Relaxed point defects in NaLi3Cs8As4Ge12 (R3)

Each is one defect in a periodic cell, named by the atoms that it adds and removes. Nearby atoms may have rearranged, and its site needn't be the most stable one. Unless it was free, the lattice is the bulk crystal's, which may come from another functional.

As in place of one Cs atom (As9Cs15Ge24Li6Na2, charge +3, atomic moments summing to 0.4 μB), loosely relaxed in r2SCAN:
56
Lattice="-6.8556 11.8743 0 6.8556 11.8743 0 -6.8556 3.9581 -11.2031" pbc="T T T"
Ge -5.071 9.917 -11.095
As -3.737 12.126 -11.115
As -0.072 15.348 -9.879
Cs -6.483 19.916 -9.764
Cs -10.182 13.73 -9.655
Ge -2.994 10.126 -9.571
Ge -7.102 16.032 -9.569
Ge -3.312 21.847 -9.633
Cs -7.423 7.648 -9.407
Cs -3.591 16.259 -8.934
Cs -6.579 12.031 -8.37
Cs -3.356 6.168 -8.244
Cs 0.026 11.942 -8.233
Na -0.011 15.988 -7.054
Li -3.344 21.91 -7.024
Li -6.781 15.912 -6.856
Li -3.416 10.011 -6.794
Ge -1.203 8.77 -6.288
Ge -6.807 18.464 -6.291
Ge -5.54 20.644 -6.253
Ge -8.968 14.73 -6.109
As -3.318 24.395 -6.085
As -5.571 8.821 -6.027
Ge -3.417 12.455 -5.967
Ge 2.229 14.638 -6.043
Ge -1.228 20.693 -5.98
As -4.705 14.582 -5.907
Ge -2.193 14.631 -5.859
Ge 0.076 18.533 -5.841
Cs -3.479 17.909 -4.594
Cs -6.842 11.994 -4.421
Cs -0.027 11.958 -4.301
Cs -3.405 6.051 -4.188
As 0.013 8.019 -4.228
Ge 3.561 13.936 -4.011
Ge -3.495 13.854 -3.85
Ge 0.033 20.142 -3.898
Cs -3.553 21.96 -3.179
Cs -0.043 4.07 -2.913
Cs -3.253 9.9 -2.874
Cs 0.022 15.953 -2.852
Na 0.358 8.014 -1.479
Li 3.269 14.021 -1.409
Li 0.387 19.814 -1.43
Li -3.556 13.938 -1.321
Ge 5.408 12.356 -0.859
Ge -1.839 18.67 -0.654
Ge -5.899 12.368 -0.617
As 0.99 12.909 -0.616
As -3.136 16.544 -0.559
Ge -1.958 6.715 -0.456
Ge 3.539 16.469 -0.536
As 2.381 18.687 -0.481
Ge -1.44 12.746 -0.409
Ge 0.323 10.59 -0.27
Ge -1.285 21.798 -0.252

As in place of one Cs atom (As9Cs15Ge24Li6Na2, charge -1, atomic moments summing to 0.5 μB), loosely relaxed in r2SCAN:
56
Lattice="-6.8556 11.8743 0 6.8556 11.8743 0 -6.8556 3.9581 -11.2031" pbc="T T T"
As -9.13 20.085 -11.084
As -3.922 11.913 -10.808
As 0.118 15.979 -9.855
Cs -10.411 13.923 -9.745
Cs -7.285 7.741 -9.602
Ge -3.716 9.67 -9.589
Ge -6.984 15.968 -9.607
Ge -3.334 21.953 -9.607
Cs -6.097 19.54 -9.451
Cs -3.449 15.105 -9.373
Cs -0.45 11.903 -8.642
Cs -3.42 6.068 -8.362
Cs -6.732 12.048 -8.367
Na -0.108 15.967 -7.078
Li -6.784 15.988 -6.95
Li -3.538 9.984 -6.896
Li -3.451 21.944 -6.938
Ge -1.3 8.797 -6.213
Ge 2.18 14.625 -6.081
Ge -9.01 14.757 -6.067
Ge -6.908 18.503 -6.057
As -5.656 8.875 -5.953
Ge -3.511 12.432 -5.951
Ge 0.05 18.545 -5.98
Ge -5.642 20.7 -6.041
Ge -1.302 20.667 -6.015
As -3.328 24.411 -6.008
As -4.759 14.589 -5.918
Ge -2.248 14.595 -5.864
Cs -3.497 17.901 -4.709
Cs -6.936 11.938 -4.262
Cs -3.517 6.091 -4.194
Cs 0.004 11.985 -4.207
As -0.169 8.132 -4.062
Ge 3.439 14.015 -3.976
Ge -0.069 19.98 -3.924
Ge -3.555 13.848 -3.842
Cs -0.163 3.945 -2.914
Cs -3.403 10.025 -2.726
Cs 0.005 15.96 -2.724
Cs 3.462 10.052 -2.632
Na 0.376 7.907 -1.301
Li 3.371 13.979 -1.284
Li 0.072 19.906 -1.349
Li -3.387 14.173 -1.247
Ge -2.219 18.446 -0.924
Ge 2.265 5.703 -0.768
Ge 5.668 12.741 -0.679
Ge -5.518 12.762 -0.724
Ge 0.061 22.438 -0.679
Ge -2.192 6.896 -0.527
Ge 0.021 10.557 -0.451
Ge -1.357 12.72 -0.485
As 1.147 12.789 -0.47
Ge 3.503 16.532 -0.477
As 2.154 18.629 -0.412

As in place of one Cs atom (As9Cs15Ge24Li6Na2, charge -3, atomic moments summing to 0.4 μB), loosely relaxed in r2SCAN:
56
Lattice="-6.8556 11.8743 0 6.8556 11.8743 0 -6.8556 3.9581 -11.2031" pbc="T T T"
Cs -6.828 7.868 -9.885
Cs -7.045 19.778 -9.896
Cs -10.392 13.941 -9.779
Cs -3.369 13.808 -9.713
As -0.051 15.826 -9.66
Ge -3.373 21.609 -9.67
Ge -3.407 9.985 -9.604
Ge -6.955 15.845 -9.563
Cs -10.38 17.765 -8.577
Cs -3.379 17.801 -8.599
Cs -6.834 23.801 -8.557
Cs -6.873 11.868 -8.404
Li -3.36 21.846 -7.089
Li -3.453 9.93 -6.976
Li -6.785 15.791 -6.93
Ge 0.205 18.543 -6.428
Ge -5.562 20.561 -6.373
Ge -1.241 8.642 -6.297
Ge 2.229 14.265 -6.343
Ge -6.804 18.357 -6.295
Ge -1.325 20.529 -6.17
As -5.694 8.976 -6.086
Ge -2.251 14.637 -6.143
As -3.062 24.206 -6.143
Ge -3.38 12.396 -5.986
Ge -9 14.658 -6.044
As -4.741 14.491 -5.948
Na 0.166 15.911 -5.177
Cs -3.563 5.942 -4.324
As 0.087 7.971 -4.276
Cs -0.019 11.846 -4.243
Cs -3.383 17.767 -4.208
Ge -0.016 19.721 -4.155
Cs -6.896 11.855 -4.144
Ge 3.339 13.764 -4.099
Ge -3.4 13.858 -3.908
Cs -6.866 15.65 -2.751
Cs -3.632 9.975 -2.69
Cs -3.287 21.761 -2.746
As 0.597 16.131 -2.419
Li 1.773 14.074 -1.882
Li -1.615 15.041 -1.914
Li 0.22 18.444 -1.758
Na -0.176 7.811 -1.51
Ge -2.314 6.175 -0.759
Ge 2.608 16.428 -0.714
Ge -1.026 12.721 -0.567
Ge 2.198 6.718 -0.477
Ge -5.569 12.567 -0.505
Ge 5.569 12.704 -0.501
Ge -2.148 18.529 -0.508
Ge -0.133 22.291 -0.526
As -3.514 16.37 -0.397
Ge -0.312 10.334 -0.332
As 1.454 12.106 -0.335
As 2.271 18.94 -0.221

As in place of one Na atom (As9Cs16Ge24Li6Na, charge +2), relaxed in r2SCAN:
56
Lattice="-6.8556 11.8743 0 6.8556 11.8743 0 -6.8556 3.9581 -11.2031" pbc="T T T"
Cs -6.856 7.782 -9.888
Cs -10.433 13.811 -9.924
Cs -3.467 13.877 -9.937
As -0.142 15.64 -9.896
Cs -6.879 19.755 -9.83
Ge -3.367 9.892 -9.582
Ge -6.922 15.86 -9.567
Ge -3.444 21.68 -9.558
Cs -6.873 11.845 -8.623
Cs -10.218 17.85 -8.468
Cs -3.485 17.851 -8.489
Cs -6.867 23.638 -8.495
Li -3.481 9.839 -6.97
Li -6.683 15.812 -6.969
As 0.122 15.976 -7.011
Li -3.494 21.891 -6.951
Ge -3.236 12.529 -6.253
Ge -5.594 20.49 -6.254
As -5.632 8.333 -6.187
Ge -1.267 8.643 -6.247
Ge -9.045 14.618 -6.209
As -4.175 14.832 -6.233
Ge -6.898 18.317 -6.234
Ge -1.284 20.419 -6.195
As -3.779 24.544 -6.243
Ge -1.651 14.433 -5.88
Ge 2.242 15.048 -5.81
Ge -0.278 18.177 -5.773
Cs -7.044 11.816 -4.429
As -0.016 7.91 -4.21
Cs -3.374 6.102 -4.077
Cs 0.044 11.679 -4.096
Cs -3.622 17.865 -4.111
Ge 3.417 13.798 -4.012
Ge -3.288 13.981 -4.05
Ge 0.012 19.876 -3.975
Cs -0.04 3.966 -2.756
Cs -3.41 9.971 -2.787
Cs 3.357 9.804 -2.72
Cs 0.018 15.838 -2.585
Na -0.007 7.905 -1.483
Li 3.335 13.804 -1.317
Li -3.422 13.913 -1.319
Li 0.072 19.706 -1.31
Ge 0.001 22.27 -0.877
Ge 5.575 12.566 -0.773
Ge -5.616 12.582 -0.624
Ge -2.127 18.555 -0.462
Ge -2.237 6.633 -0.429
Ge 2.211 6.572 -0.45
Ge 0 10.481 -0.439
Ge -1.322 12.612 -0.437
As 1.184 12.677 -0.421
As -3.32 16.348 -0.421
Ge 3.436 16.283 -0.433
As 2.126 18.409 -0.4

As in place of one Na atom (As9Cs16Ge24Li6Na, charge -2), loosely relaxed in r2SCAN:
56
Lattice="-6.8556 11.8743 0 6.8556 11.8743 0 -6.8556 3.9581 -11.2031" pbc="T T T"
Cs -6.901 19.74 -9.913
Cs -10.394 13.754 -9.787
Cs -3.5 13.881 -9.833
Cs -6.844 7.804 -9.738
Ge -3.492 21.644 -9.666
Ge -3.345 9.891 -9.583
As -0.044 15.804 -9.633
Ge -6.929 15.882 -9.606
Cs -3.508 5.834 -8.378
Cs -0.033 12.021 -8.416
Cs -3.365 17.773 -8.435
Cs -6.848 11.88 -8.333
Li -3.565 21.812 -7.068
Li -3.484 9.968 -6.914
Li -6.775 15.705 -6.948
As 0.648 16.322 -6.416
Ge -1.329 8.572 -6.315
Ge -2.221 14.899 -6.33
Ge -6.934 18.262 -6.28
Ge -5.651 20.444 -6.331
As -5.696 8.821 -6.07
Ge -3.157 12.477 -6.146
As -4.83 14.294 -6.076
Ge 2.202 14.327 -6.14
Ge -8.977 14.494 -6.131
Ge -1.376 20.793 -6.058
Ge -0.206 18.511 -5.973
As -3.081 24.021 -5.99
Cs -3.547 5.929 -4.297
As -0.051 7.887 -4.265
Cs 0.056 11.809 -4.299
Cs -3.54 17.811 -4.264
Cs -6.756 11.92 -4.13
Ge -3.259 14.013 -4.147
Ge 3.492 13.747 -4.042
Ge -0.077 20.016 -3.959
Cs -6.903 15.728 -2.856
Cs 0.01 15.825 -2.906
Cs 3.477 9.944 -2.772
Cs -3.455 9.967 -2.85
Na 0.022 7.895 -1.511
Li -3.464 13.872 -1.471
Li 3.428 13.753 -1.42
Li 0.048 19.812 -1.356
Ge 5.594 12.556 -0.571
Ge 3.416 16.257 -0.551
Ge -0.028 22.28 -0.565
Ge -2.257 6.615 -0.516
Ge 2.218 6.553 -0.454
Ge -0.007 10.485 -0.475
Ge -5.6 12.571 -0.491
Ge -1.326 12.621 -0.491
As 1.19 12.677 -0.474
As 2.099 18.381 -0.526
Ge -2.12 18.547 -0.489
As -3.31 16.329 -0.42

As in place of one Na atom (As9Cs16Ge24Li6Na, charge -4), loosely relaxed in r2SCAN:
56
Lattice="-6.8556 11.8743 0 6.8556 11.8743 0 -6.8556 3.9581 -11.2031" pbc="T T T"
Cs -6.699 7.987 -9.805
Cs -10.411 13.67 -9.803
Cs -3.574 13.935 -9.752
Cs -6.927 19.711 -9.717
Ge -3.277 9.942 -9.634
As -0.005 15.804 -9.597
Ge -6.966 15.858 -9.602
Ge -3.499 21.609 -9.586
Cs -0.03 11.953 -8.416
Cs -10.391 17.546 -8.359
Cs -3.181 17.854 -8.389
Cs -6.958 11.91 -8.241
Li -3.463 9.921 -6.959
Li -6.765 15.668 -6.934
Li -3.349 21.758 -6.913
Ge -2.177 15.011 -6.357
Ge 0.435 18.39 -6.388
Ge 1.863 14.386 -6.334
Ge -6.817 18.258 -6.257
Ge -5.587 20.482 -6.29
Ge -1.275 8.547 -6.25
Ge -3.134 12.542 -6.2
Ge -9.195 14.587 -6.195
Ge -1.19 20.443 -6.189
As -5.755 9.56 -5.97
As -5.162 13.982 -5.993
As -2.996 24.043 -6.03
As 0.034 16.035 -5.647
Cs -0.054 11.933 -4.357
Cs -3.16 17.848 -4.353
Cs -3.545 5.734 -4.272
Ge 0.288 19.796 -4.256
As 0.036 7.855 -4.229
Ge 3.194 13.759 -4.209
Ge -3.373 14.099 -4.248
Cs -7.094 11.922 -3.898
Cs -3.522 10.064 -3.065
Cs -6.781 15.739 -3.067
Cs -3.422 21.743 -2.974
Cs -0.016 15.751 -2.373
Li 3.424 13.755 -1.554
Li -3.467 13.901 -1.558
Li 0.085 19.865 -1.606
Na -0.04 7.873 -1.46
Ge -2.253 6.51 -0.464
Ge 2.33 6.722 -0.499
Ge -0.115 10.492 -0.499
Ge -5.584 12.585 -0.491
As 1.176 12.629 -0.469
Ge 5.608 12.63 -0.455
Ge -1.352 12.664 -0.47
Ge 3.348 16.208 -0.463
As -3.312 16.425 -0.511
As 2.105 18.392 -0.45
Ge -2.015 18.594 -0.524
Ge -0.037 22.302 -0.497

As in place of one Na atom (As9Cs16Ge24Li6Na, charge +1, atomic moments summing to 0.5 μB), relaxed in r2SCAN:
56
Lattice="-6.8556 11.8743 0 6.8556 11.8743 0 -6.8556 3.9581 -11.2031" pbc="T T T"
Cs -6.854 7.783 -9.87
Cs -10.413 13.826 -9.917
Cs -3.451 13.848 -9.903
Cs -6.885 19.739 -9.85
As -0.049 15.74 -9.812
Ge -3.361 9.88 -9.633
Ge -6.925 15.872 -9.605
Ge -3.45 21.658 -9.546
Cs -6.829 11.864 -8.564
Cs -3.433 17.741 -8.464
Cs -6.884 23.678 -8.521
Cs -10.287 17.83 -8.45
Li -3.462 9.832 -7.014
Li -6.717 15.826 -7.005
Li -3.45 21.93 -6.94
As 0.209 16.05 -6.694
Ge -1.221 8.668 -6.275
Ge -1.985 14.317 -6.307
Ge -6.853 18.342 -6.262
Ge -5.547 20.511 -6.292
Ge -8.955 14.586 -6.153
As -4.493 14.646 -6.179
Ge -1.288 20.404 -6.155
As -3.788 24.592 -6.242
As -5.612 8.556 -6.115
Ge -3.639 12.302 -6.037
Ge 2.352 15.111 -5.732
Ge -0.032 18.296 -5.725
Cs -7.029 11.8 -4.365
As 0.037 7.938 -4.238
Cs -0.019 11.778 -4.202
Cs -3.533 17.776 -4.208
Cs -3.345 6.171 -4.07
Ge -3.259 13.887 -4.117
Ge 3.492 13.781 -3.984
Ge -0.016 19.976 -3.918
Cs -3.463 10.01 -2.796
Cs -6.828 15.774 -2.809
Cs 3.338 9.83 -2.728
Cs -0.004 15.806 -2.66
Na -0.017 7.896 -1.498
Li -3.442 13.887 -1.418
Li 3.369 13.791 -1.306
Li 0.089 19.741 -1.28
Ge 5.573 12.552 -0.688
Ge -0.019 22.271 -0.742
Ge -5.616 12.583 -0.644
Ge 2.219 6.55 -0.508
Ge 0.011 10.484 -0.471
Ge -1.329 12.61 -0.48
As 1.181 12.687 -0.461
As -3.301 16.329 -0.467
Ge -2.118 18.543 -0.519
Ge -2.236 6.632 -0.408
Ge 3.444 16.276 -0.436
As 2.124 18.395 -0.391

As in place of one Na atom (As9Cs16Ge24Li6Na, charge -1, atomic moments summing to 0.5 μB), loosely relaxed in r2SCAN:
56
Lattice="-6.8556 11.8743 0 6.8556 11.8743 0 -6.8556 3.9581 -11.2031" pbc="T T T"
Cs -10.353 13.75 -9.856
Cs -6.898 19.754 -9.885
Cs -6.863 7.884 -9.847
Cs -3.516 13.867 -9.815
Ge -3.494 21.667 -9.681
Ge -3.357 9.895 -9.583
As -0.02 15.826 -9.612
Ge -6.919 15.881 -9.614
Cs -3.433 17.772 -8.47
Cs -3.476 5.869 -8.405
Cs -6.851 11.873 -8.357
Cs -0.053 11.984 -8.423
Li -3.594 21.801 -7.092
Li -6.75 15.726 -6.973
Li -3.485 9.955 -6.926
Ge -1.334 8.576 -6.303
Ge 2.286 14.285 -6.271
Ge -2.268 14.853 -6.314
Ge -6.938 18.267 -6.278
Ge -5.659 20.449 -6.322
As 0.712 16.284 -6.209
Ge -0.244 18.543 -6.219
As -5.714 8.81 -6.079
Ge -3.206 12.447 -6.123
As -4.838 14.304 -6.059
Ge -8.906 14.434 -6.129
Ge -1.407 20.836 -6.008
As -3.104 23.983 -5.932
Cs -3.471 5.947 -4.268
As -0.051 7.886 -4.259
Cs 0.047 11.823 -4.305
Cs -3.55 17.799 -4.283
Cs -6.708 11.918 -4.078
Ge 3.486 13.794 -4.065
Ge -3.277 13.988 -4.124
Ge -0.101 19.88 -4.034
Cs -3.407 9.95 -2.851
Cs -6.868 15.767 -2.859
Cs -0.058 15.799 -2.77
Cs 3.436 9.917 -2.725
Na 0.019 7.898 -1.507
Li -3.452 13.886 -1.454
Li 3.406 13.771 -1.405
Li 0.035 19.801 -1.366
Ge 3.399 16.267 -0.554
Ge -2.267 6.618 -0.54
Ge 2.22 6.564 -0.461
Ge -0.003 10.492 -0.487
Ge -5.582 12.596 -0.475
Ge -1.317 12.632 -0.491
Ge 5.608 12.595 -0.512
As 1.198 12.679 -0.477
As 2.09 18.394 -0.538
Ge -2.123 18.556 -0.479
Ge -0.005 22.298 -0.502
As -3.309 16.338 -0.421

As in place of one Na atom (As9Cs16Ge24Li6Na, charge -3, atomic moments summing to 0.4 μB), loosely relaxed in r2SCAN:
56
Lattice="-6.8556 11.8743 0 6.8556 11.8743 0 -6.8556 3.9581 -11.2031" pbc="T T T"
Cs -6.833 7.912 -9.924
Cs -10.396 13.734 -9.825
Cs -6.956 19.704 -9.76
Cs -3.478 13.929 -9.712
As -0.006 15.819 -9.689
Ge -3.343 9.962 -9.583
Ge -6.95 15.841 -9.566
Ge -3.519 21.654 -9.62
Cs -0.004 11.97 -8.43
Cs -3.361 17.772 -8.426
Cs -3.657 5.762 -8.303
Cs -6.898 11.879 -8.237
Li -3.49 21.844 -6.996
Li -3.428 10.041 -6.896
Li -6.771 15.668 -6.912
Ge 0.065 18.431 -6.526
Ge 2.019 14.354 -6.382
Ge -2.043 15.048 -6.281
Ge -5.63 20.477 -6.311
Ge -1.314 8.557 -6.245
Ge -3.054 12.575 -6.156
Ge -9.121 14.58 -6.182
Ge -6.875 18.263 -6.243
As -5.679 9.038 -6.118
Ge -1.341 20.644 -6.132
As -4.947 14.161 -6.038
As -2.98 24.024 -5.964
As 0.341 16.1 -5.642
Cs -3.588 5.859 -4.252
Cs 0.038 11.885 -4.334
Cs -3.325 17.854 -4.33
As 0.019 7.884 -4.232
Ge 3.291 13.796 -4.172
Ge -3.285 14.099 -4.174
Ge 0.015 19.789 -4.211
Cs -6.834 11.848 -4.089
Cs -3.469 10.005 -2.977
Cs -6.788 15.715 -3.033
Cs -3.401 21.817 -2.882
Cs -0.085 15.714 -2.365
Na -0.022 7.87 -1.466
Li 3.42 13.777 -1.527
Li -3.449 13.887 -1.5
Li 0.063 19.808 -1.539
Ge -5.575 12.58 -0.573
Ge 5.616 12.595 -0.579
Ge -0.004 22.283 -0.575
Ge -2.302 6.589 -0.499
Ge 2.288 6.642 -0.498
Ge -0.023 10.466 -0.45
Ge -1.339 12.601 -0.451
Ge 3.364 16.242 -0.489
As 2.057 18.378 -0.478
Ge -2.058 18.562 -0.477
As 1.189 12.649 -0.426
As -3.314 16.37 -0.402

As in place of one Li atom (As9Cs16Ge24Li5Na2, charge +2), loosely relaxed in r2SCAN:
56
Lattice="-6.8556 11.8743 0 6.8556 11.8743 0 -6.8556 3.9581 -11.2031" pbc="T T T"
As -4.727 22.397 -11.026
Cs -7.035 19.676 -9.961
Cs -6.689 7.743 -9.876
Cs -3.505 13.8 -9.891
As -0.034 15.762 -9.878
Cs -10.408 13.926 -9.764
Ge -3.368 9.886 -9.631
Ge -6.924 15.86 -9.608
Ge -3.024 21.422 -9.37
Cs -3.443 17.545 -8.523
Cs -10.215 17.781 -8.473
Cs -6.8 11.964 -8.437
Cs -0.146 12.004 -8.404
Na -0.153 15.805 -7.143
Li -3.494 9.841 -7.019
Li -6.793 15.769 -6.997
Ge -5.373 20.49 -6.782
As -3.174 21.779 -6.835
Ge -0.954 8.861 -6.282
Ge -6.59 18.387 -6.254
As -3.765 24.599 -6.186
As -5.895 8.909 -6.149
Ge -9.003 14.66 -6.067
Ge 0.405 18.335 -6.103
Ge -1.483 19.972 -6.132
Ge -3.527 12.268 -6.027
As -4.804 14.416 -6.015
Ge -2.308 14.467 -6.038
Ge 2.218 15.098 -5.895
As 0.528 8.164 -4.409
Cs -7.031 11.876 -4.325
Cs -0.013 11.972 -4.145
Cs -3.466 17.581 -4.122
Cs -3.296 6.093 -4.016
Ge -3.535 13.72 -3.961
Ge 3.45 13.935 -3.997
Ge -0.092 19.879 -4.039
Cs 3.442 9.914 -2.758
Cs -3.52 10.066 -2.758
Cs -6.813 15.648 -2.782
Cs -0.074 15.785 -2.775
Na -0.025 7.89 -1.637
Li 3.326 13.762 -1.371
Li -3.439 13.894 -1.337
Li 0.094 19.695 -1.311
Ge -5.621 12.569 -0.704
Ge 5.564 12.558 -0.702
Ge -0.028 22.253 -0.734
Ge 2.215 6.605 -0.496
Ge -0.025 10.449 -0.462
Ge -1.344 12.583 -0.475
As 1.163 12.654 -0.476
As -3.36 16.347 -0.471
Ge -2.116 18.527 -0.515
Ge 3.305 16.275 -0.274
Ge -2.263 6.71 -0.245

As in place of one Li atom (As9Cs16Ge24Li5Na2, charge -2), relaxed in r2SCAN:
56
Lattice="-6.8556 11.8743 0 6.8556 11.8743 0 -6.8556 3.9581 -11.2031" pbc="T T T"
Ge -9.052 10.495 -11.181
Cs -3.583 13.871 -9.909
As -0.088 15.851 -9.878
Cs -6.988 19.802 -9.923
Cs -10.472 13.776 -9.795
Cs -6.828 7.835 -9.731
Ge -3.419 9.977 -9.712
Ge -6.932 15.846 -9.59
Ge -3.867 21.777 -9.33
Cs -0.08 11.915 -8.404
Cs -3.543 17.841 -8.447
Cs -3.386 5.924 -8.325
Cs -7.171 11.703 -8.226
Li -3.465 9.999 -7.084
Na -0.107 15.859 -7.129
Li -6.906 15.892 -6.934
As -3.035 20.99 -6.726
Ge -5.661 20.75 -6.479
Ge -6.811 18.487 -6.313
Ge -1.391 8.695 -6.246
Ge -3.522 12.425 -6.111
Ge -9.036 14.583 -6.101
Ge -0.842 20.31 -6.118
As -3.511 24.299 -6.106
As -4.863 14.527 -5.968
Ge -2.37 14.667 -6.019
Ge 2.179 14.733 -6.012
As -5.113 8.559 -5.861
Ge 0.543 18.222 -5.867
Cs -3.452 17.922 -4.361
As 0.098 8.115 -4.296
Cs -6.94 11.737 -4.346
Cs -3.091 5.87 -4.161
Cs -0.046 11.952 -4.242
Ge -3.544 13.761 -3.966
Ge 3.436 13.865 -4.02
Ge 0.178 19.822 -3.91
Cs -3.41 21.77 -3.134
Cs -3.414 9.853 -2.768
Cs 0.157 15.94 -2.777
Cs -6.834 15.721 -2.747
Na -0.173 7.811 -1.495
Li 3.38 13.915 -1.365
Li -3.427 13.92 -1.332
Li 0.203 19.699 -1.252
As 2.357 18.443 -0.922
Ge 5.546 12.548 -0.764
Ge -5.626 12.573 -0.711
Ge -0.043 22.253 -0.679
Ge 2.261 6.672 -0.649
Ge -2.08 18.587 -0.568
Ge -0.04 10.475 -0.481
As 1.169 12.675 -0.457
As -3.33 16.405 -0.527
Ge -1.343 12.621 -0.447
Ge 3.344 16.286 -0.166

As in place of one Li atom (As9Cs16Ge24Li5Na2, charge +1, atomic moments summing to 0.5 μB), relaxed in r2SCAN:
56
Lattice="-6.8556 11.8743 0 6.8556 11.8743 0 -6.8556 3.9581 -11.2031" pbc="T T T"
As -4.685 22.444 -10.925
Cs -3.479 13.854 -9.967
As -0.059 15.782 -9.973
Cs -6.686 7.734 -9.891
Cs -6.996 19.715 -9.872
Cs -10.416 13.972 -9.777
Ge -3.358 9.906 -9.638
Ge -6.925 15.87 -9.597
Ge -2.983 21.531 -9.27
Cs -6.727 11.955 -8.455
Cs -0.168 11.933 -8.364
Cs -3.508 17.636 -8.442
Cs -10.226 17.832 -8.388
Na -0.174 15.719 -7.263
Li -3.487 9.847 -6.998
Li -6.858 15.841 -6.958
As -2.774 21.901 -6.791
Ge -5.552 20.726 -6.576
Ge -6.621 18.433 -6.283
Ge -1.244 19.985 -6.275
Ge -1.27 8.619 -6.217
As -3.776 24.559 -6.211
As -5.607 8.601 -6.087
Ge -3.534 12.304 -6.057
Ge -9.074 14.665 -6.107
As -4.835 14.436 -6.035
Ge -2.34 14.52 -6.036
Ge 2.133 15.061 -5.883
Ge 0.389 18.095 -5.924
Cs -7.018 11.796 -4.438
As 0.284 8.125 -4.337
Cs -0.06 11.917 -4.196
Cs -3.48 17.69 -4.194
Cs -3.206 6.085 -4.032
Ge -3.57 13.735 -3.975
Ge 3.431 13.896 -4.023
Ge -0.063 19.815 -4.03
Cs -3.472 21.785 -2.9
Cs -3.489 10.015 -2.815
Cs -6.812 15.687 -2.847
Cs -0.108 15.747 -2.749
Na -0.031 7.894 -1.576
Li 3.31 13.813 -1.371
Li -3.454 13.898 -1.342
Li 0.142 19.669 -1.309
Ge -5.644 12.568 -0.804
Ge 5.539 12.559 -0.807
Ge -0.051 22.25 -0.817
Ge 2.244 6.61 -0.521
Ge -0.016 10.483 -0.469
Ge -1.353 12.606 -0.46
As 1.153 12.696 -0.465
As -3.333 16.352 -0.472
Ge -2.089 18.532 -0.521
Ge -2.216 6.697 -0.203
Ge 3.358 16.299 -0.131

As in place of one Li atom (As9Cs16Ge24Li5Na2, charge -1, atomic moments summing to 0.5 μB), relaxed in r2SCAN:
56
Lattice="-6.8556 11.8743 0 6.8556 11.8743 0 -6.8556 3.9581 -11.2031" pbc="T T T"
Cs -3.572 13.837 -9.913
As -0.082 15.843 -9.857
Cs -6.975 19.807 -9.928
Cs -6.828 7.842 -9.787
Cs -10.449 13.828 -9.788
Ge -3.398 9.96 -9.719
Ge -6.933 15.847 -9.596
Ge -3.865 21.872 -9.325
Cs -3.566 17.702 -8.483
Cs -0.1 11.96 -8.434
Cs -3.396 5.921 -8.349
Cs -7.087 11.786 -8.282
Li -3.444 10.033 -7.108
Na -0.049 15.85 -7.106
Li -6.887 15.879 -6.946
As -3.109 20.867 -6.779
Ge -5.715 20.767 -6.492
Ge -6.82 18.472 -6.325
Ge -1.421 8.664 -6.229
Ge -0.811 20.453 -6.166
Ge -3.514 12.422 -6.093
Ge -9.004 14.588 -6.061
As -3.421 24.273 -6.064
As -4.825 14.544 -5.992
Ge -2.331 14.648 -6.039
Ge 2.201 14.615 -6.013
As -5.099 8.558 -5.895
Ge 0.45 18.28 -5.867
Cs -3.437 17.91 -4.359
As 0.107 8.074 -4.305
Cs -6.905 11.8 -4.309
Cs -0.043 11.924 -4.242
Cs -3.173 5.812 -4.121
Ge -3.519 13.795 -3.973
Ge 3.468 13.852 -3.984
Ge 0.183 19.841 -3.934
Cs -3.426 21.782 -3.035
Cs -3.421 9.888 -2.761
Cs -6.801 15.746 -2.766
Cs 0.074 15.873 -2.778
Na -0.161 7.826 -1.511
Li -3.434 13.913 -1.339
Li 3.367 13.901 -1.336
Li 0.159 19.731 -1.27
As 2.246 18.381 -0.803
Ge -5.629 12.588 -0.686
Ge 5.545 12.565 -0.731
Ge -0.042 22.27 -0.674
Ge 2.25 6.654 -0.639
Ge -2.089 18.583 -0.586
Ge -0.036 10.475 -0.485
Ge -1.341 12.622 -0.453
As 1.17 12.674 -0.458
As -3.324 16.396 -0.538
Ge 3.371 16.289 -0.124
Ge -2.237 6.584 -0.031

As in place of one Ge atom (As9Cs16Ge23Li6Na2, charge -1), relaxed in r2SCAN:
56
Lattice="-6.8556 11.8743 0 6.8556 11.8743 0 -6.8556 3.9581 -11.2031" pbc="T T T"
Cs -3.508 13.838 -9.864
Cs -6.887 19.701 -9.887
Cs -6.818 7.851 -9.848
Cs -10.422 13.814 -9.768
As -0.076 15.839 -9.794
Ge -3.323 9.914 -9.564
Ge -6.925 15.855 -9.595
Ge -3.489 21.531 -9.548
Cs -6.834 23.6 -8.466
Cs -3.376 17.742 -8.392
Cs -6.981 11.825 -8.328
Cs -3.409 5.963 -8.21
Na 0.327 15.538 -6.994
Li -3.451 9.864 -6.913
Li -6.896 15.743 -6.949
Li -3.312 21.752 -6.947
Ge -5.489 20.433 -6.352
Ge -1.155 8.675 -6.272
As -3.593 24.135 -6.281
Ge -9.041 14.339 -6.176
Ge -6.862 18.306 -6.212
As -5.657 8.711 -6.082
As -4.734 14.48 -6.086
Ge -2.229 14.593 -6.085
Ge 0.103 18.316 -6.076
Ge -1.303 20.44 -6.147
Ge -3.42 12.357 -6.043
As -4.214 3.746 -5.462
Cs -6.922 11.783 -4.312
Cs 0.014 11.851 -4.303
As 0.142 7.974 -4.24
Ge 3.437 13.622 -4.175
Cs -3.502 17.733 -4.182
Ge -3.473 13.852 -3.999
Ge -0.08 19.812 -4.035
Cs -3.388 6.676 -3.931
Cs -0.343 3.892 -3.03
Cs -3.421 21.796 -2.967
Cs 0.149 15.913 -2.85
Cs -3.455 10.236 -2.675
Na -0.004 7.882 -1.48
Li 3.334 13.807 -1.499
Li 0.082 19.782 -1.403
Li -3.465 13.975 -1.342
Ge 5.535 12.576 -0.667
Ge -5.649 12.648 -0.627
Ge -0.009 22.304 -0.642
Ge -0.054 10.507 -0.498
As 1.182 12.679 -0.457
Ge 3.444 16.307 -0.541
Ge -2.082 18.575 -0.462
Ge 2.253 6.622 -0.431
Ge -1.33 12.669 -0.447
As -3.3 16.383 -0.411
As 2.112 18.421 -0.353
Ge -2.241 6.662 -0.308
